Relaxed point defects in Mg2BN2Cl (C2/c)

Each is one defect in a periodic cell, named by the atoms that it adds and removes. Nearby atoms may have rearranged, and its site needn't be the most stable one. Unless it was free, the lattice is the bulk crystal's, which may come from another functional.

B in place of one Cl atom (B13Cl11Mg24N24, charge -3, atomic moments summing to 0.4 μB), relaxed in r2SCAN:
72
Lattice="-6.7283 3.244 6.1534 9.0378 6.488 -0.0697 -6.8283 6.488 -6.0489" pbc="T T T"
Mg -0.243 10.411 -5.058
Mg -5.218 7.358 -5
N -4.047 9.147 -5.014
N 0.459 12.281 -5.007
B -2.799 9.143 -4.571
B -7.367 6.492 -4.509
N -6.135 5.815 -4.082
N -1.537 9.078 -4.112
Mg 3.591 10.43 -4.103
Mg -0.854 7.108 -4.05
Mg -6.001 5.923 -2.09
Mg -5.979 12.34 -2.065
Mg -1.458 9.128 -2.045
Mg -10.506 9.17 -1.972
N 3.795 10.424 -1.972
N -0.72 7.161 -1.938
N -5.259 10.403 -1.919
N -0.741 13.715 -1.921
Cl 5.082 7.23 -1.736
Cl 0.556 4.017 -1.598
B -3.973 3.897 -1.483
B 0.553 7.13 -1.535
B -3.99 10.399 -1.525
Cl 0.541 10.465 -1.513
Cl -3.998 13.703 -1.534
B -8.511 7.165 -1.444
Cl -3.945 7.254 -1.367
Cl -8.489 10.516 -1.372
N -2.701 3.898 -1.083
N 1.829 7.148 -1.138
N -2.72 10.439 -1.096
Mg -1.978 5.825 -0.959
N -7.257 7.134 -0.977
Mg -6.513 9.077 -1.011
Mg 2.559 9.12 -1.012
Mg -1.991 12.407 -1.009
Mg -2.238 3.527 1.033
Mg 2.029 6.997 0.957
Mg -2.622 10.363 0.99
N -1.827 5.719 1.106
Mg -7.188 7.132 1.087
N 2.655 9.009 1.051
N -6.343 9.05 1.105
N -1.868 12.31 1.087
Cl 4.062 5.834 1.424
Cl -0.611 8.967 1.427
B -0.55 1.854 1.536
B -0.556 5.763 1.513
B -5.08 9.036 1.525
B 3.916 9.104 1.516
B -0.613 12.308 1.541
Cl -5.183 5.771 1.588
Cl -5.038 12.11 1.6
Cl -9.502 8.96 1.692
N 0.715 5.746 1.92
Mg 6.302 7.327 1.941
N -3.813 8.986 1.948
N -3.88 2.664 2.038
Mg 1.127 3.553 2.012
Mg 1.409 10.302 2.023
N -8.39 5.763 2.051
Mg -3.106 6.998 2.05
Mg -3.645 9.108 4.021
N -2.9 7.167 4.123
N 1.613 10.369 4.069
Mg -8.19 5.817 4.159
B -6.17 3.921 4.607
B -1.634 7.149 4.568
N -4.911 3.989 5.038
N -0.374 7.168 4.998
Mg -4.141 5.902 5.159
Mg 0.408 9.144 5.21

B in place of one N atom (B13Cl12Mg24N23, charge -2), loosely relaxed in r2SCAN:
72
Lattice="-6.7283 3.244 6.1534 9.0378 6.488 -0.0697 -6.8283 6.488 -6.0489" pbc="T T T"
Mg -4.82 7.059 -5.117
N -4.15 9.045 -4.983
Mg -0.347 10.34 -5.035
N 0.421 12.276 -4.977
B -2.887 9.057 -4.55
B 1.703 12.28 -4.589
N -6.032 5.703 -4.244
N -1.628 9.023 -4.111
Mg -0.833 7.088 -4.014
Mg -5.879 5.886 -2.129
N 3.842 10.358 -2.059
N -0.653 7.142 -1.953
Mg -1.593 9.019 -2.011
Mg -10.457 9.154 -2.018
Mg -6.043 12.362 -2
N -0.992 13.683 -1.989
N -5.285 10.445 -1.913
Cl 0.397 10.311 -1.578
Cl -8.556 10.69 -1.594
B -3.948 3.886 -1.525
Cl 0.576 4.054 -1.487
B -8.714 7.122 -1.53
B 0.609 7.169 -1.534
Cl 5.165 7.25 -1.545
Cl -3.728 7.303 -1.474
B -4.03 10.411 -1.47
Cl -4.11 13.731 -1.517
B -7.261 7.089 -1.156
N -2.699 3.954 -1.054
N 1.87 7.226 -1.096
Mg -1.885 5.858 -0.979
Mg -6.562 9.109 -0.951
Mg 2.483 9.241 -1.007
N -2.764 10.414 -1.045
Mg -2.012 12.359 -0.968
Mg -2.58 3.899 1.019
Mg -7.105 7.056 0.988
Mg 1.993 7.108 0.985
Mg -2.509 10.3 1.002
N -1.807 5.836 1.107
N 2.698 9.081 1.067
N -1.787 12.234 1.1
N -6.304 9.085 1.202
Cl -0.572 2.514 1.347
Cl 3.973 5.725 1.408
B -0.541 5.841 1.524
B 3.977 9.093 1.463
Cl -5.059 12.194 1.55
Cl -9.56 9.011 1.629
Cl -0.52 8.951 1.578
B -5.042 9.101 1.604
B -0.53 12.301 1.56
Cl -4.994 5.704 1.811
N -3.794 2.571 1.932
N 0.724 5.802 1.947
N -3.76 9.063 2.009
Mg -3.049 13.515 2.034
Mg 1.39 3.803 2.072
N -8.338 5.807 2.142
Mg -3.057 7.111 2.117
Mg 6.009 7.094 2.053
Mg 1.478 10.379 2.078
Mg -3.597 9.206 4.076
Mg -8.153 5.883 4.187
N -2.928 7.255 4.196
N 1.624 10.413 4.159
B -6.143 3.908 4.631
B -1.675 7.197 4.643
N -4.875 3.95 5.028
Mg -4.151 5.898 5.118
N -0.416 7.179 5.078
Mg 0.431 9.08 5.149

B in place of one Mg atom (B13Cl12Mg23N24, charge +1), loosely relaxed in r2SCAN:
72
Lattice="-6.7283 3.244 6.1534 9.0378 6.488 -0.0697 -6.8283 6.488 -6.0489" pbc="T T T"
B -5.099 7.266 -5.311
Mg -0.374 10.311 -5.035
N 0.542 12.325 -4.991
N -4.334 8.503 -4.895
B 1.821 12.592 -4.784
B -3.028 8.663 -4.517
N -5.889 6.339 -4.44
N -1.77 8.903 -4.176
Mg -0.935 6.943 -4.01
Mg -5.774 6.157 -2.215
N 3.791 10.622 -2.16
Mg -5.895 12.416 -2.056
N -0.691 7.125 -1.971
Mg -1.594 9.006 -2.047
N -0.655 13.63 -1.965
N -5.287 10.412 -1.938
Mg -10.596 9.001 -1.85
B -4.006 4.035 -1.577
B 0.586 7.158 -1.576
Cl 0.403 10.447 -1.635
B -8.418 7.139 -1.502
Cl 5.118 7.304 -1.498
B -4.021 10.381 -1.498
Cl -3.841 13.75 -1.542
Cl -3.838 7.32 -1.379
Cl 0.571 3.885 -1.312
Cl -8.691 10.501 -1.338
N 1.855 7.233 -1.17
N -2.776 3.959 -1.056
N -7.142 7.196 -1.104
Mg 2.528 9.248 -1.124
N -2.757 10.392 -1.075
Mg -1.834 12.247 -1.039
Mg -1.902 5.853 -0.929
Mg -6.564 9.197 -0.904
Mg 2.011 7.076 0.895
Mg -7.021 7.043 1.002
N 2.682 9.069 0.984
Mg -2.58 10.351 1.007
N -1.742 12.252 1.044
Mg -2.729 3.934 1.067
N -1.787 5.802 1.143
N -6.324 9.023 1.143
Cl 4.07 5.655 1.446
B -0.508 5.806 1.526
B 3.91 9.077 1.512
B -0.485 12.271 1.495
Cl -4.968 12.389 1.549
Cl -9.58 8.786 1.635
Cl -0.582 8.959 1.612
B -5.062 9.067 1.583
Cl -0.772 2.558 1.654
Cl -4.995 5.729 1.727
N 0.776 5.761 1.909
Mg -2.838 13.748 1.907
N -8.266 5.758 2.025
Mg 6.037 7.154 2.012
N -3.799 9.058 2.018
N -3.901 2.573 2.11
Mg 1.324 3.721 2.055
Mg -2.985 7.141 2.121
Mg 1.437 10.291 2.051
Mg -8.233 5.894 4.115
Mg -3.606 9.166 4.078
N 1.595 10.395 4.148
N -2.897 7.192 4.235
B -1.625 7.143 4.646
B -6.267 3.862 4.797
Mg -4.096 5.798 5.126
N -0.353 7.148 5.062
Mg 0.315 9.105 5.126
N -5.044 3.883 5.397
